Relaxed point defects in ErBiO3 (Ibca)

Each is one defect in a periodic cell, named by the atoms that it adds and removes. Nearby atoms may have rearranged, and its site needn't be the most stable one. Unless it was free, the lattice is the bulk crystal's, which may come from another functional.

Zr in place of one Er atom (Bi16Er15O48Zr, charge +1), loosely relaxed in r2SCAN:
80
Lattice="0 10.7276 0 10.7328 0 0 0 0 -10.9112" pbc="T T T"
Bi 8.035 0.326 -10.904
Bi 5.371 2.658 -10.532
Bi 10.726 8.031 -10.545
O 6.992 4.043 -9.653
O 1.678 6.635 -9.655
O 9.065 9.435 -9.634
O 3.577 1.321 -9.549
O 9.536 1.612 -9.518
O 1.269 3.644 -9.469
O 6.542 6.967 -9.505
O 4.184 9.134 -9.505
O 9.486 6.535 -9.161
O 1.263 9.542 -9.168
O 6.587 1.187 -9.142
O 4.088 4.068 -9.004
Er 4.952 0.004 -8.162
Er 10.368 0.001 -8.199
Zr 2.689 2.681 -8.187
Er 8.052 2.68 -8.183
Er 0.415 5.352 -8.211
Er 5.739 5.357 -8.166
Er 2.683 8.042 -8.186
Er 8.05 8.044 -8.183
O 1.29 1.278 -7.337
O 9.514 4.173 -7.229
O 4.108 6.547 -7.204
O 6.61 9.551 -7.214
O 4.102 1.707 -6.901
O 1.181 6.952 -6.871
O 9.557 9.123 -6.863
O 6.572 3.748 -6.847
O 1.791 4.035 -6.823
O 9.113 1.317 -6.714
O 7.034 6.654 -6.729
O 3.684 9.452 -6.724
Bi 0.001 2.7 -5.835
Bi 5.372 8.059 -5.826
Bi 8.069 5.034 -5.464
Bi 2.707 5.707 -5.455
Bi 8.059 10.391 -5.45
Bi 2.663 0.349 -5.425
Bi 5.387 2.697 -5.087
Bi 0.003 8.044 -5.103
O 7.042 1.29 -4.161
O 3.713 4.057 -4.18
O 9.073 6.66 -4.175
O 1.682 9.45 -4.178
O 1.17 1.616 -4.054
O 9.569 3.729 -4.062
O 4.176 6.965 -4.067
O 6.554 9.117 -4.058
O 4.083 1.153 -3.731
O 6.628 4.18 -3.734
O 1.253 6.553 -3.704
O 9.474 9.549 -3.711
Er 0.37 0 -2.73
Er 2.687 2.679 -2.729
Er 8.052 2.682 -2.724
Er 4.998 5.363 -2.733
Er 10.358 5.37 -2.725
Er 2.683 8.046 -2.734
Er 8.048 8.045 -2.729
Er 5.741 10.722 -2.728
O 6.622 6.542 -1.753
O 4.112 9.535 -1.756
O 9.474 1.179 -1.724
O 1.292 4.223 -1.712
O 6.535 1.632 -1.388
O 4.201 3.748 -1.408
O 9.544 6.975 -1.398
O 1.191 9.125 -1.398
O 1.653 1.306 -1.281
O 9.066 4.072 -1.288
O 3.673 6.636 -1.291
O 7.025 9.428 -1.276
Bi 10.72 2.661 -0.362
Bi 5.361 8.045 -0.359
Bi 2.707 5.011 -0.044
Bi 8.04 5.696 -0.007
Bi 2.661 10.384 -0.005

Zr in place of one Er atom (Bi16Er15O48Zr, charge -1), loosely relaxed in r2SCAN:
80
Lattice="0 10.7276 0 10.7328 0 0 0 0 -10.9112" pbc="T T T"
Bi 3.1 5.297 -10.725
Bi 5.358 2.636 -10.539
Bi 10.727 8.034 -10.511
O 6.945 4.043 -9.711
O 9.088 9.445 -9.651
O 1.665 6.662 -9.601
O 3.535 1.276 -9.523
O 9.558 1.637 -9.493
O 1.254 3.604 -9.388
O 6.67 7.016 -9.448
O 4.179 9.124 -9.437
O 6.564 1.204 -9.139
O 9.56 6.598 -9.078
O 1.228 9.502 -9.133
O 4.119 3.95 -8.825
Er 4.953 0.013 -8.159
Er 10.363 0.028 -8.211
Zr 2.663 2.645 -8.186
Er 8.049 2.679 -8.224
Er 0.43 5.328 -8.2
Er 5.725 5.373 -8.201
Er 2.675 8.048 -8.16
Er 8.104 8.077 -8.164
O 1.271 1.235 -7.276
O 9.516 4.161 -7.252
O 4.101 6.531 -7.189
O 6.646 9.606 -7.208
O 4.094 1.656 -6.865
O 6.58 3.774 -6.889
O 9.57 9.177 -6.853
O 1.762 4.001 -6.767
O 1.195 6.93 -6.841
O 9.054 1.327 -6.71
O 7.051 6.666 -6.744
O 3.693 9.443 -6.694
Bi 10.714 2.691 -5.819
Bi 5.381 8.063 -5.837
Bi 8.048 5.024 -5.497
Bi 2.695 5.695 -5.473
Bi 2.665 0.364 -5.417
Bi 8.051 10.403 -5.442
Bi 5.377 2.671 -5.097
Bi 10.696 8.033 -5.092
O 3.751 4.047 -4.205
O 9.019 6.655 -4.183
O 4.187 7.009 -4.151
O 1.593 9.458 -4.233
O 7.041 1.276 -4.135
O 1.185 1.611 -4.053
O 9.527 3.719 -4.09
O 6.518 9.086 -4.053
O 4.124 1.18 -3.765
O 6.634 4.186 -3.768
O 1.22 6.573 -3.757
O 9.462 9.527 -3.689
Er 4.988 5.376 -2.774
Er 10.351 5.355 -2.766
Er 2.675 8.105 -2.81
Er 0.35 0.014 -2.744
Er 2.705 2.729 -2.706
Er 8.041 2.694 -2.73
Er 8.009 8.041 -2.688
Er 5.749 10.676 -2.676
O 1.157 4.056 -1.95
O 4.001 9.651 -1.818
O 9.5 1.226 -1.744
O 6.64 6.424 -1.67
O 3.505 6.595 -1.572
O 6.532 1.663 -1.366
O 4.289 3.777 -1.439
O 9.536 6.958 -1.407
O 1.172 9.148 -1.426
O 7.185 9.541 -1.38
O 1.698 1.299 -1.269
O 9.032 4.094 -1.317
Bi 0.105 2.753 -0.417
Bi 2.675 10.362 -0.082
Bi 8.069 0.337 -0.044
Bi 8.078 5.691 -0.05
Bi 5.152 7.675 -0.028

Zr in place of one Er atom (Bi16Er15O48Zr, atomic moments summing to 0.7 μB), loosely relaxed in r2SCAN:
80
Lattice="0 10.7276 0 10.7328 0 0 0 0 -10.9112" pbc="T T T"
Bi 8.069 0.349 -10.905
Bi 3.013 5.234 -10.756
Bi 5.355 2.645 -10.525
Bi 10.722 8.031 -10.537
O 6.963 4.045 -9.681
O 1.66 6.68 -9.621
O 9.073 9.439 -9.635
O 3.549 1.282 -9.525
O 9.521 1.605 -9.512
O 6.595 7.022 -9.506
O 4.198 9.134 -9.492
O 1.302 3.648 -9.425
O 6.585 1.181 -9.165
O 1.254 9.538 -9.156
O 9.516 6.558 -9.132
O 4.141 3.93 -8.834
Er 4.96 0.001 -8.156
Er 10.357 0.013 -8.202
Zr 2.668 2.645 -8.17
Er 8.052 2.684 -8.205
Er 0.424 5.338 -8.21
Er 5.725 5.374 -8.198
Er 2.687 8.052 -8.176
Er 8.069 8.054 -8.18
O 1.269 1.243 -7.295
O 9.515 4.162 -7.255
O 4.102 6.543 -7.2
O 6.637 9.584 -7.203
O 4.097 1.655 -6.87
O 6.572 3.76 -6.866
O 1.191 6.944 -6.856
O 9.564 9.144 -6.858
O 1.762 4.01 -6.781
O 7.031 6.657 -6.753
O 9.069 1.317 -6.717
O 3.704 9.436 -6.715
Bi 10.718 2.692 -5.823
Bi 5.377 8.055 -5.826
Bi 8.049 5.028 -5.484
Bi 2.697 5.698 -5.469
Bi 2.666 0.348 -5.411
Bi 8.052 10.395 -5.446
Bi 5.384 2.683 -5.103
Bi 10.708 8.036 -5.095
O 3.741 4.046 -4.201
O 9.022 6.665 -4.174
O 1.627 9.447 -4.206
O 7.042 1.281 -4.149
O 1.184 1.604 -4.064
O 9.529 3.727 -4.089
O 4.176 6.988 -4.117
O 6.541 9.111 -4.037
O 6.629 4.187 -3.757
O 4.103 1.14 -3.742
O 1.232 6.563 -3.73
O 9.464 9.536 -3.672
Er 4.987 5.366 -2.763
Er 10.345 5.354 -2.75
Er 2.665 8.068 -2.776
Er 0.363 0.014 -2.73
Er 2.691 2.717 -2.714
Er 8.047 2.685 -2.723
Er 8.034 8.045 -2.707
Er 5.735 10.711 -2.705
O 1.175 4.078 -1.919
O 4.088 9.55 -1.759
O 9.5 1.22 -1.741
O 6.623 6.502 -1.726
O 6.539 1.632 -1.375
O 4.239 3.777 -1.42
O 3.626 6.658 -1.441
O 9.537 6.974 -1.398
O 1.183 9.133 -1.415
O 1.685 1.299 -1.276
O 9.036 4.092 -1.309
O 6.993 9.402 -1.236
Bi 0.089 2.752 -0.424
Bi 5.32 7.977 -0.314
Bi 8.05 5.699 -0.024
Bi 2.66 10.369 -0.019

Zr in place of one Er atom (Bi16Er15O48Zr, charge +1), relaxed in HSE06:
80
Lattice="0 10.7276 0 10.7328 0 0 0 0 -10.9112" pbc="T T T"
Bi 2.692 5.024 -10.9
Bi 5.371 2.682 -10.552
Bi 10.724 8.049 -10.477
O 3.74 1.302 -9.675
O 1.202 3.79 -9.567
O 7.029 4.061 -9.608
O 1.661 6.694 -9.609
O 9.055 9.502 -9.578
O 6.551 6.991 -9.515
O 4.126 9.103 -9.485
O 9.589 1.502 -9.438
O 6.626 1.154 -9.217
O 4.088 4.212 -9.217
O 9.5 6.606 -9.126
O 1.104 9.535 -8.979
Er 2.648 2.66 -8.241
Er 8.049 2.657 -8.196
Er 0.396 5.363 -8.186
Er 5.757 5.36 -8.185
Er 8.045 8.069 -8.171
Er 4.974 10.724 -8.188
Zr 10.293 10.726 -8.183
Er 2.646 8.064 -8.132
O 1.109 1.186 -7.384
O 9.505 4.118 -7.25
O 4.088 6.51 -7.151
O 6.621 9.564 -7.158
O 4.127 1.616 -6.886
O 6.556 3.731 -6.852
O 9.587 9.223 -6.927
O 9.062 1.224 -6.785
O 1.668 4.034 -6.767
O 7.025 6.663 -6.761
O 1.201 6.939 -6.804
O 3.738 9.423 -6.702
Bi 10.728 2.68 -5.893
Bi 5.37 8.043 -5.819
Bi 2.694 5.7 -5.469
Bi 2.683 0.339 -5.431
Bi 8.059 5.021 -5.447
Bi 8.046 10.37 -5.418
Bi 5.375 2.685 -5.128
Bi 0.031 8.033 -5.009
O 7.04 1.276 -4.19
O 3.754 4.04 -4.187
O 1.695 9.429 -4.161
O 1.211 1.601 -4.078
O 9.542 3.764 -4.102
O 9.046 6.653 -4.142
O 4.144 6.96 -4.051
O 6.561 9.112 -4.025
O 4.079 1.093 -3.784
O 6.636 4.202 -3.763
O 1.207 6.621 -3.655
O 9.508 9.505 -3.657
Er 2.693 2.672 -2.758
Er 8.063 2.683 -2.757
Er 0.405 0 -2.728
Er 5.747 0.002 -2.723
Er 4.989 5.365 -2.725
Er 10.321 5.363 -2.724
Er 8.06 8.043 -2.691
Er 2.69 8.052 -2.696
O 9.516 1.227 -1.804
O 1.211 4.105 -1.79
O 6.636 6.525 -1.69
O 4.075 9.638 -1.664
O 6.564 1.619 -1.424
O 4.148 3.767 -1.402
O 1.209 9.124 -1.378
O 1.699 1.296 -1.296
O 9.052 4.071 -1.304
O 3.753 6.687 -1.264
O 9.542 6.961 -1.35
O 7.04 9.449 -1.253
Bi 0.033 2.69 -0.443
Bi 5.373 8.041 -0.322
Bi 8.051 0.354 -0.03
Bi 8.06 5.705 -0.004
Bi 2.677 10.387 -0.028

Zr in place of one Er atom (Bi16Er15O48Zr, atomic moments summing to 0.7 μB), relaxed in HSE06:
80
Lattice="0 10.7276 0 10.7328 0 0 0 0 -10.9112" pbc="T T T"
Bi 2.684 5.014 -10.893
Bi 8.09 5.734 -10.902
Bi 5.332 2.634 -10.575
Bi 0.099 8.141 -10.472
O 6.987 4.033 -9.667
O 1.684 6.721 -9.634
O 3.661 1.323 -9.491
O 1.174 3.805 -9.516
O 6.616 6.968 -9.503
O 4.185 9.178 -9.487
O 9.043 9.536 -9.537
O 9.579 1.512 -9.44
O 6.611 1.14 -9.213
O 4.069 4.225 -9.192
O 9.53 6.646 -9.109
O 1.042 9.482 -8.861
Zr 10.272 0.001 -8.161
Er 2.615 2.698 -8.18
Er 8.026 2.668 -8.21
Er 0.383 5.395 -8.18
Er 5.753 5.366 -8.209
Er 2.685 8.111 -8.168
Er 8.052 8.064 -8.174
Er 4.966 0.012 -8.143
O 1.086 1.198 -7.343
O 9.491 4.12 -7.265
O 4.134 6.575 -7.2
O 6.628 9.576 -7.115
O 6.53 3.731 -6.875
O 9.569 9.23 -6.883
O 9.027 1.238 -6.804
O 4.11 1.648 -6.802
O 1.245 6.963 -6.815
O 1.604 4.053 -6.708
O 7.02 6.671 -6.738
O 3.743 9.435 -6.696
Bi 10.689 2.682 -5.883
Bi 5.364 8.035 -5.818
Bi 2.696 5.707 -5.472
Bi 2.654 0.335 -5.413
Bi 8.034 5.023 -5.437
Bi 8.037 10.364 -5.402
Bi 5.346 2.676 -5.125
Bi 0.024 8.027 -5.051
O 7.012 1.286 -4.191
O 3.727 4.027 -4.164
O 9.023 6.639 -4.153
O 1.669 9.388 -4.188
O 1.213 1.578 -4.063
O 9.526 3.763 -4.106
O 4.155 6.912 -4.071
O 6.612 9.125 -4.029
O 4.068 1.087 -3.772
O 6.641 4.229 -3.755
O 1.214 6.53 -3.762
O 9.528 9.473 -3.636
Er 8.054 2.685 -2.755
Er 2.683 2.664 -2.736
Er 4.983 5.342 -2.729
Er 10.314 5.351 -2.734
Er 2.678 7.997 -2.71
Er 8.078 8.039 -2.691
Er 0.401 10.699 -2.705
Er 5.748 10.719 -2.718
O 4.232 9.324 -1.931
O 9.506 1.224 -1.804
O 1.205 4.12 -1.788
O 6.631 6.527 -1.685
O 6.59 1.648 -1.414
O 4.156 3.756 -1.395
O 9.554 6.954 -1.369
O 1.254 9.118 -1.411
O 1.613 1.347 -1.276
O 9.036 4.08 -1.332
O 3.713 6.608 -1.285
O 7.035 9.435 -1.235
Bi 10.728 2.695 -0.428
Bi 5.355 8.019 -0.4
Bi 2.983 10.609 -0.173
Bi 8.039 0.356 -0.01

Zr in place of one Er atom (Bi16Er15O48Zr, charge -1), relaxed in HSE06:
80
Lattice="0 10.7276 0 10.7328 0 0 0 0 -10.9112" pbc="T T T"
Bi 5.122 7.661 -10.859
Bi 3.074 5.315 -10.749
Bi 5.365 2.662 -10.466
Bi 10.705 8.071 -10.42
O 3.696 1.233 -9.675
O 7.019 4.064 -9.643
O 1.646 6.726 -9.599
O 9.089 9.519 -9.558
O 1.149 3.735 -9.532
O 6.665 7.04 -9.417
O 4.146 9.075 -9.4
O 9.655 1.532 -9.348
O 6.557 1.249 -9.123
O 4.191 3.981 -8.967
O 9.586 6.703 -9.037
O 1.071 9.496 -8.906
Er 2.631 2.615 -8.254
Er 4.967 0.008 -8.178
Zr 10.294 0.013 -8.165
Er 8.056 2.668 -8.21
Er 0.406 5.342 -8.204
Er 5.762 5.358 -8.196
Er 2.638 8.057 -8.112
Er 8.081 8.106 -8.135
O 1.127 1.113 -7.266
O 9.517 4.138 -7.255
O 6.652 9.64 -7.159
O 4.074 6.473 -7.143
O 4.091 1.577 -6.873
O 6.609 3.772 -6.869
O 9.554 9.283 -6.874
O 1.672 4.013 -6.77
O 1.217 6.903 -6.809
O 9.033 1.261 -6.728
O 7.053 6.675 -6.724
O 3.708 9.422 -6.672
Bi 10.717 2.695 -5.852
Bi 5.356 8.046 -5.805
Bi 2.663 0.366 -5.452
Bi 8.043 5.02 -5.481
Bi 2.667 5.688 -5.509
Bi 8.018 10.398 -5.432
Bi 5.352 2.67 -5.107
Bi 10.683 8.024 -5.016
O 1.567 9.449 -4.263
O 7.011 1.289 -4.168
O 3.761 4.044 -4.2
O 4.151 7.023 -4.161
O 1.214 1.629 -4.063
O 9.54 3.741 -4.094
O 8.997 6.638 -4.116
O 6.489 9.075 -4.019
O 4.127 1.186 -3.775
O 6.625 4.19 -3.799
O 1.158 6.651 -3.702
O 9.485 9.466 -3.665
Er 0.357 0.02 -2.763
Er 8.041 2.7 -2.758
Er 4.963 5.381 -2.77
Er 2.657 8.125 -2.803
Er 2.725 2.728 -2.718
Er 10.324 5.372 -2.739
Er 8.005 8.032 -2.665
Er 5.751 10.703 -2.684
O 1.14 4.045 -1.904
O 9.461 1.187 -1.824
O 3.97 9.762 -1.775
O 6.653 6.385 -1.649
O 3.497 6.62 -1.582
O 1.182 9.186 -1.462
O 6.591 1.622 -1.399
O 4.223 3.827 -1.433
O 7.23 9.58 -1.37
O 1.727 1.311 -1.267
O 9.017 4.097 -1.316
O 9.519 6.957 -1.349
Bi 0.15 2.796 -0.409
Bi 8.087 0.389 -0.155
Bi 8.072 5.689 -0.076
Bi 2.673 10.377 -0.134
